Relaxed surfaces of Fe5Pt4 (I4/mmm)

Miller indices refer to the conventional cell with roughly a = 8.1 Å, c = 3.8 Å. A slab's termination, or an adsorbate's site, needn't be the most stable one. Unless it was free, the lattice is the bulk crystal's, which may come from another functional.

A (301) slab with H added as an adsorbate (20 Fe, 1 H and 16 Pt atoms, net moment 66 μB), relaxed in RPBE with the first 18 atoms held:
37
Lattice="8.1268 0 0 3.9715 7.0903 0 0 0 21.0434" pbc="T T F"
Pt 6.68 0.831 5.931
Pt 3.99 5.422 5.931
Pt 9.276 5.436 5.924
Pt 1.368 0.801 5.972
Fe 5.297 3.104 6.003
Fe 8.018 3.087 5.966
Fe 6.611 5.486 5.966
Fe 4.021 0.815 6.076
Fe 2.676 3.11 6.076
Fe 8.043 1.55 8.125
Pt 6.628 3.884 8.059
Fe 5.283 6.26 8.125
Fe 5.337 1.543 8.153
Pt 9.425 3.816 8.179
Fe 3.955 3.902 8.153
Pt 7.935 6.358 8.179
Fe 2.557 1.499 8.257
Pt 10.76 6.306 8.257
Fe 0.086 0.051 10.279
Pt 3.993 2.34 10.301
Fe 2.732 0 10.418
Fe 5.438 0.007 10.39
Pt 6.801 2.289 10.353
Fe 1.335 2.384 10.418
Fe 2.663 4.741 10.39
Pt 5.321 4.815 10.353
Pt 8.116 4.756 10.48
Fe 6.725 0.724 12.448
Fe 3.918 5.514 12.448
Fe 9.42 5.521 12.549
Pt 1.253 0.734 12.557
Pt 4.066 0.704 12.608
Fe 8.127 3.149 12.571
Pt 2.601 3.203 12.608
Fe 6.719 5.552 12.571
Pt 5.457 3.198 12.691
H 5.634 3.302 14.259

A (301) slab with H added as an adsorbate (20 Fe, 1 H and 16 Pt atoms, net moment 65.9 μB), relaxed in RPBE with the first 18 atoms held:
37
Lattice="8.1268 0 0 3.9715 7.0903 0 0 0 21.0434" pbc="T T F"
Pt 6.68 0.831 5.931
Pt 3.99 5.422 5.931
Pt 9.276 5.436 5.924
Pt 1.368 0.801 5.972
Fe 5.297 3.104 6.003
Fe 8.018 3.087 5.966
Fe 6.611 5.486 5.966
Fe 4.021 0.815 6.076
Fe 2.676 3.11 6.076
Fe 8.043 1.55 8.125
Pt 6.628 3.884 8.059
Fe 5.283 6.26 8.125
Fe 5.337 1.543 8.153
Pt 9.425 3.816 8.179
Fe 3.955 3.902 8.153
Pt 7.935 6.358 8.179
Fe 2.557 1.499 8.257
Pt 10.76 6.306 8.257
Fe 0.092 0.054 10.274
Pt 3.986 2.336 10.273
Fe 2.733 -0.001 10.406
Fe 5.431 0.013 10.384
Pt 6.812 2.28 10.37
Fe 1.335 2.385 10.406
Fe 2.665 4.732 10.384
Pt 5.318 4.829 10.37
Pt 8.127 4.763 10.499
Pt 1.271 0.745 12.542
Fe 6.725 0.736 12.475
Fe 3.928 5.508 12.475
Pt 4.061 0.727 12.598
Fe 8.121 3.147 12.577
Pt 2.619 3.187 12.598
Pt 5.451 3.194 12.617
Fe 6.715 5.547 12.577
Fe 9.43 5.527 12.588
H 10.786 6.321 13.452

A (301) slab with H added as an adsorbate (20 Fe, 1 H and 16 Pt atoms, net moment 65.9 μB), relaxed in RPBE with the first 18 atoms held:
37
Lattice="8.1268 0 0 3.9715 7.0903 0 0 0 21.0434" pbc="T T F"
Pt 6.68 0.831 5.931
Pt 3.99 5.422 5.931
Pt 9.276 5.436 5.924
Pt 1.368 0.801 5.972
Fe 5.297 3.104 6.003
Fe 8.018 3.087 5.966
Fe 6.611 5.486 5.966
Fe 4.021 0.815 6.076
Fe 2.676 3.11 6.076
Fe 8.043 1.55 8.125
Pt 6.628 3.884 8.059
Fe 5.283 6.26 8.125
Fe 5.337 1.543 8.153
Pt 9.425 3.816 8.179
Fe 3.955 3.902 8.153
Pt 7.935 6.358 8.179
Fe 2.557 1.499 8.257
Pt 10.76 6.306 8.257
Fe 0.087 0.051 10.284
Pt 3.995 2.341 10.295
Fe 2.732 0 10.42
Fe 5.435 0.007 10.387
Pt 6.812 2.284 10.36
Fe 1.335 2.384 10.42
Fe 2.663 4.739 10.387
Pt 5.322 4.826 10.36
Pt 8.115 4.756 10.472
Fe 6.741 0.736 12.46
Fe 3.936 5.521 12.46
Fe 9.448 5.537 12.531
Pt 1.267 0.743 12.562
Pt 4.074 0.714 12.602
Pt 2.614 3.206 12.602
Fe 8.143 3.173 12.583
Fe 6.748 5.554 12.583
Pt 5.414 3.173 12.66
H 6.622 3.881 13.628

A (301) slab with S added as an adsorbate (20 Fe, 16 Pt and 1 S atoms, net moment 66 μB), relaxed in RPBE with the first 18 atoms held:
37
Lattice="8.1268 0 0 3.9715 7.0903 0 0 0 21.0434" pbc="T T F"
Pt 6.68 0.831 5.931
Pt 3.99 5.422 5.931
Pt 9.276 5.436 5.924
Pt 1.368 0.801 5.972
Fe 5.297 3.104 6.003
Fe 8.018 3.087 5.966
Fe 6.611 5.486 5.966
Fe 4.021 0.815 6.076
Fe 2.676 3.11 6.076
Fe 8.043 1.55 8.125
Pt 6.628 3.884 8.059
Fe 5.283 6.26 8.125
Fe 5.337 1.543 8.153
Pt 9.425 3.816 8.179
Fe 3.955 3.902 8.153
Pt 7.935 6.358 8.179
Fe 2.557 1.499 8.257
Pt 10.76 6.306 8.257
Fe 0.089 0.052 10.278
Pt 4.017 2.354 10.292
Fe 2.744 0.011 10.412
Fe 5.435 0.01 10.38
Pt 6.828 2.297 10.373
Fe 1.351 2.389 10.412
Fe 2.664 4.737 10.38
Pt 5.341 4.835 10.373
Pt 8.112 4.754 10.487
Fe 6.741 0.733 12.433
Fe 3.933 5.523 12.433
Pt 1.277 0.749 12.542
Fe 9.444 5.535 12.538
Pt 4.075 0.721 12.59
Pt 2.621 3.203 12.59
Pt 5.386 3.156 12.697
Fe 8.167 3.165 12.65
Fe 6.752 5.579 12.65
S 6.862 4.022 14.277

A (301) slab with S added as an adsorbate (20 Fe, 16 Pt and 1 S atoms, net moment 66 μB), relaxed in RPBE with the first 18 atoms held:
37
Lattice="8.1268 0 0 3.9715 7.0903 0 0 0 21.0434" pbc="T T F"
Pt 6.68 0.831 5.931
Pt 3.99 5.422 5.931
Pt 9.276 5.436 5.924
Pt 1.368 0.801 5.972
Fe 5.297 3.104 6.003
Fe 8.018 3.087 5.966
Fe 6.611 5.486 5.966
Fe 4.021 0.815 6.076
Fe 2.676 3.11 6.076
Fe 8.043 1.55 8.125
Pt 6.628 3.884 8.059
Fe 5.283 6.26 8.125
Fe 5.337 1.543 8.153
Pt 9.425 3.816 8.179
Fe 3.955 3.902 8.153
Pt 7.935 6.358 8.179
Fe 2.557 1.499 8.257
Pt 10.76 6.306 8.257
Fe 0.066 0.039 10.322
Pt 3.998 2.343 10.262
Fe 2.736 0.006 10.393
Fe 5.444 0.005 10.393
Pt 6.815 2.27 10.375
Fe 1.343 2.384 10.393
Fe 2.665 4.747 10.393
Pt 5.311 4.836 10.375
Pt 8.126 4.762 10.487
Pt 1.33 0.78 12.539
Pt 4.102 0.744 12.57
Fe 6.802 0.879 12.591
Pt 2.653 3.215 12.57
Pt 5.473 3.208 12.627
Fe 8.142 3.167 12.573
Fe 4.09 5.505 12.591
Fe 9.422 5.522 12.592
Fe 6.742 5.556 12.573
S 10.83 6.347 14.176

A (301) slab with S added as an adsorbate (20 Fe, 16 Pt and 1 S atoms, net moment 65.8 μB), relaxed in RPBE with the first 18 atoms held:
37
Lattice="8.1268 0 0 3.9715 7.0903 0 0 0 21.0434" pbc="T T F"
Pt 6.68 0.831 5.931
Pt 3.99 5.422 5.931
Pt 9.276 5.436 5.924
Pt 1.368 0.801 5.972
Fe 5.297 3.104 6.003
Fe 8.018 3.087 5.966
Fe 6.611 5.486 5.966
Fe 4.021 0.815 6.076
Fe 2.676 3.11 6.076
Fe 8.043 1.55 8.125
Pt 6.628 3.884 8.059
Fe 5.283 6.26 8.125
Fe 5.337 1.543 8.153
Pt 9.425 3.816 8.179
Fe 3.955 3.902 8.153
Pt 7.935 6.358 8.179
Fe 2.557 1.499 8.257
Pt 10.76 6.306 8.257
Fe 0.076 0.045 10.286
Pt 3.981 2.333 10.27
Pt 6.815 2.286 10.367
Fe 9.447 2.373 10.406
Fe 10.781 4.747 10.395
Pt 5.325 4.829 10.367
Fe 6.687 7.082 10.406
Fe 9.41 7.086 10.395
Pt 8.119 4.758 10.495
Pt 1.249 0.732 12.545
Fe 6.716 0.719 12.455
Fe 3.909 5.508 12.455
Pt 4.059 0.74 12.576
Pt 2.629 3.18 12.576
Pt 5.403 3.166 12.605
Fe 8.099 3.136 12.65
Fe 6.694 5.534 12.65
Fe 9.378 5.496 12.658
S 8.003 4.69 14.293

A (301) slab (20 Fe and 16 Pt atoms, net moment 66.2 μB), relaxed in RPBE with the first 18 atoms held:
36
Lattice="8.1268 0 0 3.9715 7.0903 0 0 0 21.0434" pbc="T T F"
Pt 6.68 0.831 5.931
Pt 3.99 5.422 5.931
Pt 9.276 5.436 5.924
Pt 1.368 0.801 5.972
Fe 5.297 3.104 6.003
Fe 8.018 3.087 5.966
Fe 6.611 5.486 5.966
Fe 4.021 0.815 6.076
Fe 2.676 3.11 6.076
Fe 8.043 1.55 8.125
Pt 6.628 3.884 8.059
Fe 5.283 6.26 8.125
Fe 5.337 1.543 8.153
Pt 9.425 3.816 8.179
Fe 3.955 3.902 8.153
Pt 7.935 6.358 8.179
Fe 2.557 1.499 8.257
Pt 10.76 6.306 8.257
Fe 0.09 0.053 10.28
Pt 3.986 2.336 10.28
Fe 2.733 0.002 10.417
Fe 5.439 0.008 10.39
Pt 6.813 2.285 10.36
Fe 1.337 2.384 10.417
Fe 2.665 4.741 10.39
Pt 5.323 4.828 10.36
Pt 8.118 4.758 10.484
Fe 6.755 0.735 12.462
Fe 3.942 5.534 12.462
Fe 9.455 5.541 12.542
Pt 4.096 0.727 12.612
Pt 1.282 0.751 12.563
Pt 2.636 3.218 12.612
Pt 5.474 3.208 12.613
Fe 8.14 3.158 12.574
Fe 6.734 5.558 12.574
